Relaxed point defects in Ca3Ga3TaGe2O14 (P321)

Each is one defect in a periodic cell, named by the atoms that it adds and removes. Nearby atoms may have rearranged, and its site needn't be the most stable one. Unless it was free, the lattice is the bulk crystal's, which may come from another functional.

One interstitial H atom (Ca9Ga9Ge6HO42Ta3, charge +1), relaxed in HSE06:
70
Lattice="8.1745 0 -5.0294 -4.0873 7.0793 -5.0294 4.0873 7.0793 5.0294" pbc="T T T"
Ga 5.095 5.309 -7.538
Ga 2.001 7.07 -7.546
Ga 5.102 8.807 -7.524
O 4.686 3.821 -6.5
O 0.922 8.177 -6.5
O 6.632 9.147 -6.508
O 2.814 6.12 -6.197
O 5.553 6.494 -6.215
O 3.866 8.691 -6.166
Ca 6.353 2.916 -5.05
Ca 2.369 4.09 -5.061
Ca -0.7 7.046 -5.07
Ca 7.533 7.192 -5.104
Ta 4.091 7.08 -5.034
Ca 2.118 9.87 -5.017
Ca 6.753 10.962 -4.977
Ta 8.119 14.123 -5.016
O 4.037 2.36 -4.01
O -0.019 9.393 -4.03
O 8.209 9.43 -4.008
O 6.933 1.003 -3.798
O 3.82 5.523 -3.819
O -2.66 7.616 -3.832
O 5.586 7.611 -3.824
O 2.888 8.08 -3.795
O 7.879 12.575 -3.791
O 0.792 3.315 -3.469
O -1.616 4.718 -3.474
O 0.781 6.087 -3.461
O 8.972 6.19 -3.544
O 4.969 10.435 -3.498
O 2.444 11.686 -3.513
O 4.785 13.243 -3.478
O 9.071 3.349 -3.416
O 6.555 4.599 -3.357
Ge 8.216 4.77 -2.851
Ge 4.062 11.782 -2.774
Ge -0.018 4.695 -2.689
Ga 5.054 5.297 -2.482
Ga 2.058 7.045 -2.53
Ga 5.107 8.845 -2.549
Ge 4.019 2.335 -2.282
Ge 0.011 9.402 -2.305
Ge 8.182 9.437 -2.279
O 2.456 2.1 -1.483
O 4.603 3.803 -1.464
O 0.998 8.174 -1.496
O 9.136 8.178 -1.488
O 6.603 9.232 -1.492
O 0.581 10.88 -1.501
O -0.3 1.506 -1.197
O 2.846 6.077 -1.183
O 3.899 8.643 -1.178
O 1.388 13.497 -1.16
O 8.355 4.983 -1.069
O 10.839 6.062 -1.101
O 5.569 6.448 -1.143
O -0.03 4.673 -0.959
O 4.044 11.779 -1.039
H 9.208 5.474 -0.938
Ca 2.381 10.068 -0.065
Ca 2.433 4.035 -0.049
Ta 4.076 7.069 -0.017
Ca 7.467 7.317 0.01
O 5.547 7.559 1.249
O 2.907 8.137 1.203
O 3.738 5.544 1.251
Ga 5.092 5.294 2.466
Ga 2.099 7.118 2.493
Ga 5.04 8.808 2.502

One interstitial H atom (Ca9Ga9Ge6HO42Ta3, atomic moments summing to 0.7 μB), loosely relaxed in HSE06:
70
Lattice="8.1745 0 -5.0294 -4.0873 7.0793 -5.0294 4.0873 7.0793 5.0294" pbc="T T T"
Ga 5.109 5.269 -7.506
Ga 5.061 8.764 -7.527
Ga 2.035 7.099 -7.415
O 4.878 3.711 -6.522
O 6.521 9.295 -6.535
O 0.716 8.013 -6.44
O 3.718 8.523 -6.276
O 2.799 5.991 -6.158
O 5.523 6.491 -6.202
Ca 2.357 4.006 -4.955
Ca -0.738 6.639 -5.019
Ta 4.031 7.01 -4.979
Ca 7.475 7.015 -4.963
Ca 2.562 10.153 -5.025
Ca 6.532 11.08 -5.024
Ta 8.12 14.116 -4.987
Ca 6.497 2.997 -4.938
H -0.056 9.289 -4.732
O 0.063 10.033 -4.136
O 4.066 2.268 -3.998
O 8.134 9.431 -3.995
O -2.619 7.615 -3.858
O 6.882 0.932 -3.804
O 3.865 5.434 -3.83
O 5.506 7.644 -3.816
O 2.802 8.033 -3.824
O 7.954 12.532 -3.812
O 8.751 3.223 -3.494
O 0.707 3.251 -3.455
O -1.578 4.811 -3.511
O 6.603 4.967 -3.519
O 9.133 5.937 -3.533
O 4.739 10.352 -3.526
O 2.483 11.922 -3.478
O 0.906 5.994 -3.437
O 4.975 13.118 -3.426
Ge -0.003 4.667 -2.685
Ge 8.154 4.7 -2.702
Ge 4.076 11.784 -2.703
Ga 5.093 5.327 -2.452
Ga 5.091 8.846 -2.496
Ga 0.95 12.279 -2.485
Ga 1.041 1.741 -2.424
Ga 2.052 7.069 -2.425
Ge -0.045 9.216 -2.354
Ge 4.088 2.329 -2.269
Ge 8.18 9.398 -2.268
O 5.045 3.672 -1.628
O 8.992 7.996 -1.561
O 0.614 10.727 -1.562
O 2.501 2.409 -1.468
O 6.57 9.378 -1.516
O 0.975 8.067 -1.294
O 2.996 6.028 -1.227
O 3.837 8.626 -1.175
O 1.412 13.525 -1.2
O -0.26 1.542 -1.146
O 10.986 6.041 -1.138
O 5.62 6.491 -1.123
O -0.039 4.703 -0.958
O 8.185 4.676 -0.976
O 4.026 11.695 -0.976
Ca 2.22 9.943 -0.017
Ca 2.188 4.268 0.058
Ta 4.145 7.109 0.052
Ca 7.583 7.056 0.07
O 5.599 7.696 1.219
O 2.848 8.084 1.212
O 3.774 5.617 1.28
Ga 2.091 7.018 2.504

One interstitial H atom (Ca9Ga9Ge6HO42Ta3, charge -1), loosely relaxed in HSE06:
70
Lattice="8.1745 0 -5.0294 -4.0873 7.0793 -5.0294 4.0873 7.0793 5.0294" pbc="T T T"
Ga 5.461 8.861 -7.664
Ga 5.116 5.392 -7.623
Ga 2.071 7.115 -7.483
O 4.835 3.813 -6.579
O 0.895 8.115 -6.442
O 6.753 9.18 -6.379
O 4.04 8.575 -6.312
O 2.923 6.084 -6.235
O 5.695 6.347 -6.124
Ta 4.226 7.068 -5.084
Ca 7.6 7.26 -5.078
Ca 2.713 10.117 -5.102
Ca 6.559 11.042 -5.087
Ca 6.469 3.026 -5.024
Ca 2.394 4.114 -5.015
Ca -0.767 7.031 -4.993
O 4.112 2.37 -3.966
O 8.266 9.406 -4.011
O 6.838 0.97 -3.888
O 7.841 12.474 -3.868
O 3.853 5.524 -3.83
O 5.652 7.673 -3.83
O 3.013 8.082 -3.848
O -1.025 9.205 -3.824
O -2.787 7.3 -3.664
O 0.755 3.27 -3.517
O 8.793 3.26 -3.508
O -1.564 4.778 -3.542
O 9.022 6.026 -3.539
O 0.888 6.055 -3.533
H 1.279 9.741 -3.472
O 4.768 10.401 -3.542
O 2.512 11.97 -3.509
O 6.525 4.765 -3.448
O 4.934 13.199 -3.432
Ge 0.027 4.698 -2.756
Ge 8.135 4.708 -2.735
Ge 4.093 11.829 -2.711
Ga 2.137 7.073 -2.579
Ga 10.181 7.07 -2.526
Ga 5.077 8.847 -2.544
Ga 1.001 12.377 -2.506
Ga 5.043 5.299 -2.449
Ge 0.109 9.447 -2.45
Ge 8.184 9.47 -2.288
Ge 4.11 2.353 -2.236
O 0.985 8.116 -1.572
O 6.565 9.426 -1.56
O 2.492 2.255 -1.521
O 9.008 8.096 -1.514
O 0.56 10.923 -1.458
O 4.833 3.757 -1.419
O 2.938 6.047 -1.254
O -0.267 1.544 -1.173
O 10.934 6.05 -1.19
O 5.603 6.504 -1.165
O 3.865 8.638 -1.174
O 1.401 13.63 -1.208
O 0.074 4.652 -1.03
O 8.211 4.721 -1.006
O 4.058 11.775 -0.988
Ca 2.254 4.094 -0.003
Ta 12.132 7.016 0.013
Ta 4.105 7.064 0.004
Ca 7.55 7.067 0.039
Ca 2.29 10.016 -0.031
O 3.827 5.494 1.184
O 5.567 7.647 1.19
O 2.843 8.044 1.191
Ga 5.095 8.809 2.54
